Relaxed surfaces of MgCa4NiSi2 (I4/mcm)

Miller indices refer to the conventional cell with roughly a = 11.4 Å, c = 5.6 Å. A slab's termination, or an adsorbate's site, needn't be the most stable one. Unless it was free, the lattice is the bulk crystal's, which may come from another functional.

A (211) slab (24 Ca, 6 Mg, 6 Ni and 12 Si atoms), relaxed in r2SCAN with the first 18 atoms held:
48
Lattice="8.5824 0 0 -2.7118 11.3299 0 0 0 25.9826" pbc="T T F"
Ca 0.502 10.815 10.922
Ca 4.465 8.169 11.285
Ca 1.016 1.993 11.538
Ca 6.273 0.217 11.674
Mg 3.387 4.746 12.047
Ni -2.26 10.411 12.047
Si 0.626 5.112 12.424
Si 3.839 2.078 12.807
Ca 6.662 3.344 12.926
Ca -0.792 7.986 13.057
Si 2.031 9.252 13.176
Si 5.245 6.218 13.559
Ni 8.13 0.919 13.935
Mg 2.483 6.584 13.935
Ca -0.402 11.113 14.309
Ca 4.854 9.337 14.445
Ca 1.406 3.16 14.697
Ca 5.369 0.515 15.061
Ca 5.313 3.933 7.589
Ca 0.362 9.685 7.711
Ca 4.889 7.765 7.934
Mg 5.285 0.76 8.402
Si 2.666 1.368 8.474
Ca 1.171 4.001 8.704
Ni -1.027 7.527 8.708
Ca 5.793 11.261 8.919
Si 3.021 9.682 9.098
Si 3.753 5.503 9.438
Si 7.027 2.56 9.594
Mg 4.263 2.768 10.238
Ca 1.386 7.315 10.335
Ni -1.563 9 10.335
Ca 6.688 5.581 10.479
Ca -0.817 5.749 15.503
Ni 7.434 2.33 15.648
Ca 4.485 4.015 15.647
Mg 1.608 8.562 15.745
Si -1.156 8.77 16.388
Si 2.118 5.827 16.545
Si 2.849 1.648 16.885
Ca 0.078 0.069 17.064
Ni 6.897 3.803 17.275
Ca 4.699 7.329 17.278
Si 3.205 9.962 17.509
Mg 0.586 10.57 17.581
Ca 0.982 3.565 18.048
Ca 5.508 1.645 18.272
Ca 0.558 7.397 18.394

A (101) slab (24 Ca, 6 Mg, 6 Ni and 12 Si atoms), relaxed in r2SCAN with the first 19 atoms held:
48
Lattice="8.5824 0 0 0.9039 8.5347 0 0 0 29.7238" pbc="T T F"
Ca 6.662 1.617 12.19
Si 3.839 5.776 12.522
Ca 2.31 8.499 12.854
Mg 3.387 3.047 13.021
Ni 8.13 7.315 13.021
Ca 6.662 4.693 13.189
Si 0.626 2.885 13.52
Ca 5.369 8.175 13.852
Ca 1.406 5.642 14.696
Si 5.245 2.396 15.028
Ca 7.791 0.589 15.359
Mg 2.483 2.234 15.527
Ni 7.227 6.502 15.527
Ca 4.465 5.318 15.694
Si 2.935 8.04 16.026
Ca 7.791 3.665 16.358
Ca 5.758 8.525 17.202
Si 2.031 4.15 17.534
Ca 9.084 6.872 17.865
Ca 2.917 1.391 7.7
Si 5.78 7.568 7.722
Mg 5.085 5.045 7.921
Ca 8.463 5.907 7.988
Si 2.517 4.308 8.513
Ca 6.327 1.352 8.751
Ni 1.026 8.481 8.842
Ca 3.218 7.139 9.604
Si 7.021 4.011 9.991
Ca 0.984 2.201 10.262
Mg 4.331 3.793 10.443
Ca 6.306 6.952 10.658
Ni 8.938 7.979 10.939
Si 3.84 1.105 11.033
Ca 1.057 5.222 11.327
Ni 6.417 5.788 17.752
Mg 1.544 1.437 18.127
Ca 4.828 3.048 18.103
Si 7.387 1.298 18.778
Ca 3.544 6.577 18.772
Ca 8.173 4.143 19.595
Ni 5.535 5.064 19.847
Si 3.432 0.791 20.265
Ca 6.973 7.427 20.432
Ca 2.696 3.741 20.641
Mg 0.598 0.382 20.688
Si 1.193 6.313 20.934
Ca 5.811 2.372 21.309
Ca 3.783 6.925 22.087

A (301) slab (32 Ca, 8 Mg, 8 Ni and 16 Si atoms), relaxed in r2SCAN with the first 20 atoms held:
64
Lattice="11.4804 0 0 5.7402 10.1376 0 0 0 27.3286" pbc="T T F"
Ca 12.448 8.295 11.615
Si 7.467 1.318 11.933
Si 15.494 7.865 12.241
Ca 10.513 0.888 12.56
Ca 8.994 4.044 12.884
Mg 5.74 5.739 12.876
Ni 11.48 5.739 12.876
Ca 8.994 7.435 12.867
Ca 4.773 0.453 13.192
Si 4.014 3.614 13.51
Si 1.726 0.023 13.818
Ca 12.448 3.184 14.137
Ca 13.967 9.731 14.444
Ca 13.967 6.34 14.461
Mg 5.74 8.035 14.453
Ni 11.48 8.035 14.453
Ca 6.707 2.749 14.769
Si 7.467 5.91 15.087
Si 9.754 2.319 15.396
Ca 10.513 5.479 15.714
Ca 3.888 1.013 7.52
Si 7.081 0.995 7.572
Ca 6.314 3.767 7.675
Ca 7.758 7.768 8.078
Mg 11.764 8.728 8.093
Ca 12.694 3.768 8.44
Si 13.137 6.77 9.018
Ca 14.883 9.522 9.14
Ni 1.662 0.142 9.159
Si 3.954 3.354 9.246
Ca 4.587 6.238 9.487
Ca 8.888 2.709 9.67
Mg 5.8 1 9.872
Si 9.471 9.276 9.934
Ni 11.53 1.713 10.027
Ca 10.39 6.126 9.978
Si 7.411 5.549 10.419
Ca 6.632 8.687 11.118
Ca 2.496 1.737 11.253
Mg 5.745 3.412 11.304
Ni 11.399 3.701 11.374
Ca 13.869 5.115 11.406
Ca 9.092 8.66 15.922
Mg 11.475 0.225 16.025
Ni 11.562 10.074 15.954
Ca 3.244 1.9 16.076
Ca 4.849 5.087 16.21
Si 15.55 8.225 16.91
Ni 5.691 1.924 17.302
Si 13.49 4.499 17.395
Ca 12.571 7.649 17.351
Mg 11.421 2.637 17.457
Ca 8.333 0.928 17.658
Ca 6.894 7.537 17.841
Si 1.786 0.283 18.083
Ni 4.079 3.495 18.169
Ca 8.077 4.253 18.188
Si 9.823 7.004 18.31
Ca 10.267 10.007 18.889
Mg 11.197 5.046 19.236
Ca 3.722 6.007 19.25
Ca 16.647 10.007 19.653
Ca 1.853 2.624 19.809
Si 10.139 2.642 19.757

A (001) slab (32 Ca, 8 Mg, 8 Ni and 16 Si atoms), relaxed in r2SCAN:
64
Lattice="11.4804 0 0 0 11.4804 0 0 0 26.1612" pbc="T T F"
Mg 0 5.74 7.41
Ca 3.524 4.855 8.003
Ca 7.957 6.625 8.003
Ca 6.604 3.182 8.571
Si 9.766 4.118 8.582
Si 1.715 7.363 8.582
Ca 4.877 8.298 8.571
Ca 9.196 0.836 8.834
Si 3.824 1.844 8.831
Si 7.657 9.636 8.831
Ca 2.285 10.644 8.834
Ca 0.958 2.628 9.176
Ca 10.522 8.853 9.176
Ni 5.74 5.74 9.279
Mg 5.74 0 9.765
Ni 0 0 10.255
Mg 0 5.74 10.336
Ca 8.254 4.9 11.199
Ca 3.227 6.58 11.199
Si 7.463 1.778 11.342
Si 4.018 9.702 11.342
Ca 4.673 3.256 11.425
Ca 6.807 8.225 11.425
Ni 5.74 5.74 11.498
Ca 2.529 0.904 11.791
Ca 8.951 10.576 11.791
Si 1.603 4.021 11.857
Si 9.877 7.46 11.857
Ca 10.419 2.511 12.034
Ca 1.062 8.97 12.034
Ni 0 0 12.462
Mg 5.74 0 12.817
Mg 0 5.74 13.344
Ni 5.74 5.74 13.699
Ca 6.802 3.229 14.127
Ca 4.679 8.251 14.127
Si 4.137 1.72 14.304
Si 7.344 9.761 14.304
Ca 3.211 4.836 14.37
Ca 8.27 6.645 14.37
Ni 0 0 14.663
Ca 1.067 2.485 14.736
Ca 10.414 8.996 14.736
Si 9.758 3.962 14.819
Si 1.723 7.518 14.819
Ca 8.967 0.84 14.962
Ca 2.514 10.641 14.962
Mg 5.74 0 15.825
Ni 5.74 5.74 15.906
Mg 0 5.74 16.396
Ni 0 0 16.882
Ca 4.782 3.113 16.986
Ca 6.698 8.368 16.986
Si 1.917 3.896 17.33
Ca 8.025 4.904 17.327
Ca 3.455 6.576 17.327
Si 9.564 7.584 17.33
Si 7.455 1.622 17.58
Ca 10.617 2.558 17.59
Ca 0.864 8.922 17.59
Si 4.025 9.858 17.58
Ca 2.217 0.885 18.158
Ca 9.264 10.595 18.158
Mg 5.74 0 18.751
